Relaxed structures: P-3m1 BaMg2P2(0001) on C2/c Nb2O5(100)

7 cells of BaMg2P2(0001) on 4 of Nb2O5(100), with [1-540] along [001]; the film is strained by −2.3% and −3.6% in the plane and +1.6% along its normal. The learned potential PET-MAD placed the film on the substrate, for up to three pairs of terminations. DFT then relaxed up to 6 Å on each side of the interface, with the rest of the substrate held and the rest of the film rigid, and the same atoms of each slab alone.

The interface (21 Ba, 42 Mg, 48 Nb, 120 O and 42 P atoms), relaxed in r2SCAN+rVV10:
273
Lattice="0 11.0894 0 -9.7361 -5.5447 0 0 0 53.76" pbc="T T F"
O -9.595 -0.423 6.715
O -4.726 -0.423 6.715
O -5.008 2.349 6.711
O -0.14 2.349 6.711
O -9.595 5.122 6.715
O -4.726 5.122 6.715
O -5.008 7.894 6.711
O -0.14 7.894 6.711
O -7.405 -3.42 7.497
Nb -8.659 -2.005 7.512
Nb -3.791 -2.005 7.512
O -7.199 -0.649 7.494
O -2.331 -0.649 7.494
Nb -5.954 0.767 7.513
Nb -1.086 0.767 7.513
O -7.405 2.125 7.497
O -2.537 2.125 7.497
Nb -8.659 3.539 7.512
Nb -3.791 3.539 7.512
O -7.199 4.896 7.494
O -2.331 4.896 7.494
Nb -5.954 6.312 7.513
Nb -1.086 6.312 7.513
O -2.537 7.67 7.497
O -9.223 -1.904 9.304
O -4.355 -1.904 9.304
O -5.383 0.87 9.303
O -0.515 0.87 9.303
O -9.223 3.641 9.304
O -4.355 3.641 9.304
O -5.383 6.415 9.303
O -0.515 6.415 9.303
O -7.022 -2.768 10.64
O -7.583 0.005 10.64
O -2.716 0.005 10.64
O -7.022 2.777 10.64
O -2.154 2.777 10.64
O -7.583 5.55 10.64
O -2.716 5.55 10.64
O -2.154 8.322 10.64
Nb -8.552 -1.452 11.041
Nb -3.684 -1.452 11.041
Nb -6.051 1.32 11.041
Nb -1.183 1.32 11.041
Nb -8.552 4.093 11.041
Nb -3.684 4.093 11.041
Nb -6.051 6.865 11.041
Nb -1.183 6.865 11.041
O -9.384 -3.345 11.847
O -5.22 -0.573 11.847
O -9.384 2.2 11.847
O -4.516 2.2 11.847
O -5.22 4.972 11.847
O -0.352 4.972 11.847
O -4.516 7.744 11.847
O -0.352 10.517 11.847
O -7.654 -1.63 12.939
O -6.95 1.142 12.939
O -2.082 1.142 12.939
O -7.654 3.915 12.939
O -2.786 3.915 12.939
O -6.95 6.687 12.939
O -2.082 6.687 12.939
O -2.786 9.459 12.939
Nb -8.477 -3.512 13.754
Nb -6.127 -0.739 13.754
Nb -8.477 2.033 13.754
Nb -3.609 2.033 13.754
Nb -6.127 4.805 13.754
Nb -1.259 4.805 13.754
Nb -3.609 7.578 13.754
Nb -1.259 10.35 13.754
O -9.46 -4.973 14.136
O -5.144 -2.201 14.136
O -9.46 0.571 14.136
O -4.592 0.571 14.136
O -5.144 3.344 14.136
O -0.276 3.344 14.136
O -4.592 6.116 14.136
O -0.276 8.888 14.136
O -7.788 -3.045 15.476
O -6.816 -0.272 15.476
O -1.948 -0.272 15.476
O -7.788 2.5 15.476
O -2.92 2.5 15.476
O -6.816 5.272 15.476
O -1.948 5.272 15.476
O -2.92 8.045 15.476
O -9.46 -1.116 16.815
O -4.592 -1.116 16.815
O -5.144 1.657 16.815
O -0.276 1.657 16.815
O -9.46 4.429 16.815
O -4.592 4.429 16.815
O -5.144 7.201 16.815
O -0.276 7.201 16.815
Nb -8.477 -2.578 17.197
Nb -6.127 0.195 17.197
Nb -1.259 0.195 17.197
Nb -8.477 2.967 17.197
Nb -3.609 2.967 17.197
Nb -6.127 5.74 17.197
Nb -1.259 5.739 17.197
Nb -3.609 8.512 17.197
O -6.95 -1.687 18.013
O -7.654 1.086 18.013
O -2.786 1.086 18.013
O -6.95 3.858 18.013
O -2.082 3.858 18.013
O -7.654 6.63 18.013
O -2.786 6.63 18.013
O -2.082 9.403 18.013
O -5.237 0.023 19.103
O -0.375 0.028 19.113
O -9.369 2.79 19.085
O -4.531 2.793 19.062
O -5.218 5.597 19.12
O -0.349 5.57 19.121
O -9.393 -2.737 19.154
O -4.504 8.357 19.157
Nb -3.684 0.902 19.845
Nb -6.093 3.71 19.834
Nb -1.182 9.222 19.827
Nb -8.546 0.907 19.892
Nb -1.208 3.703 19.939
Nb -6.045 -1.85 19.97
Nb -3.727 6.492 20.047
Nb -8.6 -4.593 20.057
O -7.001 -3.32 20.343
O -7.625 -0.573 20.309
O -2.75 -0.564 20.315
O -7.014 2.228 20.318
O -2.176 2.231 20.301
O -7.556 4.983 20.344
O -2.699 5.016 20.3
O -2.14 7.773 20.296
O -4.411 1.471 21.541
O -5.182 4.164 21.509
O -0.452 9.659 21.548
O -9.207 1.341 21.637
O -9.154 -4.201 21.727
O -5.515 -1.29 21.718
O -0.703 4.107 21.778
O -4.185 6.873 21.817
O -2.15 0.524 22.895
O -7.018 5.988 22.963
Nb -6.02 4.385 23.125
O -7.639 3.308 23.243
Nb -1.272 10.022 23.17
Nb -3.811 1.589 23.288
Nb -8.691 1.741 23.4
O -2.732 8.846 23.426
Nb -6.147 -1.059 23.541
O -7.549 -2.242 23.598
Nb -1.131 4.286 23.591
O -7.015 0.658 23.665
O -2.187 5.878 23.744
Nb -8.436 -4.153 23.842
Nb -3.735 7.196 23.793
O -5.265 2.68 23.962
O -2.638 3.026 23.96
O -0.45 8.166 24.044
O -5.093 -2.646 24.122
O -4.409 0.029 24.103
O -9.526 5.301 24.071
O -9.421 -0.068 24.184
O -0.08 2.7 24.207
O -4.819 5.447 24.152
Mg -8.481 -1.649 25.464
Mg -3.886 -1.328 25.598
Mg -6.317 1.759 25.599
Mg -0.974 6.64 25.559
Mg -9.4 4.749 25.941
Mg -2.497 2.634 26.002
Mg -5.195 5.58 26.049
P -7.612 6.7 26.174
P -6.27 -0.73 26.431
P -3.352 7.338 26.397
P -1.996 0.115 26.593
P -8.684 2.443 26.608
P -0.816 4.295 26.788
P -4.77 3.316 27.011
Ba -5.735 -2.978 28.702
Ba -8.482 0.136 28.706
Ba -4.351 0.866 28.734
Ba -0.183 1.776 28.705
Ba -1.504 8.813 28.693
Ba -7.125 4.079 28.814
Ba -2.952 4.971 28.855
P -8.041 -2.228 30.888
P -3.868 -1.436 30.888
P -6.65 1.732 30.888
P -2.477 2.524 30.888
P -9.431 4.901 30.888
P -5.259 5.693 30.888
P -1.086 6.485 30.888
Mg -6.181 -0.652 31.666
Mg -2.008 0.14 31.666
Mg -8.963 2.516 31.666
Mg -4.79 3.308 31.666
Mg -0.618 4.1 31.666
Mg -7.572 6.477 31.666
Mg -3.399 7.269 31.666
Mg -8.045 -2.22 33.531
Mg -3.872 -1.428 33.531
Mg -6.654 1.74 33.531
Mg -2.481 2.532 33.531
Mg -9.436 4.908 33.531
Mg -5.263 5.7 33.531
Mg -1.091 6.493 33.531
P -6.185 -0.645 34.309
P -2.012 0.147 34.309
P -8.966 2.523 34.309
P -4.794 3.315 34.309
P -0.621 4.107 34.309
P -7.575 6.484 34.309
P -3.403 7.276 34.309
Ba -5.722 -3.021 36.449
Ba -8.504 0.148 36.449
Ba -4.331 0.94 36.449
Ba -0.159 1.732 36.449
Ba -7.113 4.109 36.449
Ba -2.94 4.901 36.449
Ba -1.549 8.861 36.449
P -8.041 -2.228 38.591
P -3.868 -1.436 38.591
P -6.65 1.732 38.591
P -2.477 2.524 38.591
P -9.431 4.901 38.591
P -5.259 5.693 38.591
P -1.086 6.485 38.591
Mg -6.181 -0.652 39.369
Mg -2.008 0.14 39.369
Mg -8.963 2.516 39.369
Mg -4.79 3.308 39.369
Mg -0.618 4.1 39.369
Mg -7.572 6.477 39.369
Mg -3.399 7.269 39.369
Mg -8.045 -2.22 41.234
Mg -3.872 -1.428 41.234
Mg -6.654 1.74 41.234
Mg -2.481 2.532 41.234
Mg -9.436 4.908 41.234
Mg -5.263 5.7 41.234
Mg -1.091 6.493 41.234
P -6.185 -0.645 42.012
P -2.012 0.147 42.012
P -8.966 2.523 42.012
P -4.794 3.315 42.012
P -0.621 4.107 42.012
P -7.575 6.484 42.012
P -3.403 7.276 42.012
Ba -5.717 -3.028 44.136
Ba -8.498 0.14 44.136
Ba -4.326 0.932 44.136
Ba -0.153 1.724 44.136
Ba -7.108 4.101 44.136
Ba -2.935 4.893 44.136
Ba -1.544 8.854 44.136
P -8.038 -2.235 46.346
P -3.866 -1.443 46.346
P -6.647 1.725 46.346
P -2.475 2.517 46.346
P -9.429 4.894 46.346
P -5.257 5.686 46.346
P -1.084 6.478 46.346
Mg -6.18 -0.661 46.959
Mg -2.008 0.131 46.959
Mg -8.962 2.507 46.959
Mg -4.79 3.299 46.959
Mg -0.617 4.091 46.959
Mg -7.571 6.468 46.959
Mg -3.399 7.26 46.959

The strained slab of P-3m1 BaMg2P2(0001) alone (21 Ba, 42 Mg and 42 P atoms), relaxed in r2SCAN+rVV10:
105
Lattice="0 11.0894 0 -9.7361 -5.5447 0 0 0 34.56" pbc="T T F"
Mg -8.046 -2.107 6.763
Mg -3.873 -1.315 6.763
Mg -6.656 1.853 6.764
Mg -2.483 2.645 6.763
Mg -9.437 5.022 6.764
Mg -5.265 5.814 6.763
Mg -1.092 6.606 6.763
P -6.187 -0.531 7.38
P -2.014 0.262 7.38
P -8.969 2.638 7.381
P -4.796 3.43 7.38
P -0.624 4.222 7.38
P -7.578 6.598 7.38
P -3.406 7.391 7.38
Ba -5.72 -2.91 9.575
Ba -8.502 0.259 9.576
Ba -4.329 1.051 9.575
Ba -0.157 1.843 9.576
Ba -7.11 4.219 9.576
Ba -2.938 5.011 9.575
Ba -1.547 8.972 9.576
P -8.033 -2.124 11.719
P -3.861 -1.332 11.719
P -6.643 1.837 11.719
P -2.47 2.629 11.719
P -9.424 5.005 11.719
P -5.252 5.797 11.719
P -1.079 6.589 11.719
Mg -6.174 -0.548 12.497
Mg -2.001 0.244 12.497
Mg -8.956 2.62 12.497
Mg -4.783 3.413 12.497
Mg -0.61 4.205 12.497
Mg -7.565 6.581 12.497
Mg -3.392 7.373 12.497
Mg -8.038 -2.116 14.362
Mg -3.865 -1.324 14.362
Mg -6.647 1.844 14.362
Mg -2.474 2.636 14.362
Mg -9.429 5.013 14.362
Mg -5.256 5.805 14.362
Mg -1.083 6.597 14.362
P -6.178 -0.541 15.14
P -2.005 0.251 15.14
P -8.959 2.628 15.14
P -4.787 3.42 15.14
P -0.614 4.212 15.14
P -7.568 6.588 15.14
P -3.396 7.38 15.14
Ba -5.715 -2.916 17.28
Ba -8.496 0.252 17.28
Ba -4.324 1.044 17.28
Ba -0.151 1.837 17.28
Ba -7.106 4.213 17.28
Ba -2.933 5.005 17.28
Ba -1.542 8.965 17.28
P -8.033 -2.124 19.422
P -3.861 -1.332 19.422
P -6.643 1.837 19.422
P -2.47 2.629 19.422
P -9.424 5.005 19.422
P -5.252 5.797 19.422
P -1.079 6.589 19.422
Mg -6.174 -0.548 20.2
Mg -2.001 0.244 20.2
Mg -8.956 2.62 20.2
Mg -4.783 3.413 20.2
Mg -0.61 4.205 20.2
Mg -7.565 6.581 20.2
Mg -3.392 7.373 20.2
Mg -8.038 -2.116 22.065
Mg -3.865 -1.324 22.065
Mg -6.647 1.844 22.065
Mg -2.474 2.636 22.065
Mg -9.429 5.013 22.065
Mg -5.256 5.805 22.065
Mg -1.083 6.597 22.065
P -6.178 -0.541 22.843
P -2.005 0.251 22.843
P -8.959 2.628 22.843
P -4.787 3.42 22.843
P -0.614 4.212 22.843
P -7.568 6.588 22.843
P -3.396 7.38 22.843
Ba -5.71 -2.924 24.968
Ba -8.491 0.245 24.968
Ba -4.319 1.037 24.968
Ba -0.146 1.829 24.968
Ba -7.1 4.205 24.968
Ba -2.928 4.997 24.968
Ba -1.537 8.958 24.968
P -8.031 -2.131 27.177
P -3.858 -1.339 27.177
P -6.64 1.829 27.177
P -2.468 2.622 27.177
P -9.422 4.998 27.177
P -5.249 5.79 27.177
P -1.077 6.582 27.177
Mg -6.173 -0.557 27.79
Mg -2.001 0.235 27.79
Mg -8.955 2.611 27.79
Mg -4.782 3.403 27.79
Mg -0.61 4.196 27.79
Mg -7.564 6.572 27.79
Mg -3.392 7.364 27.79
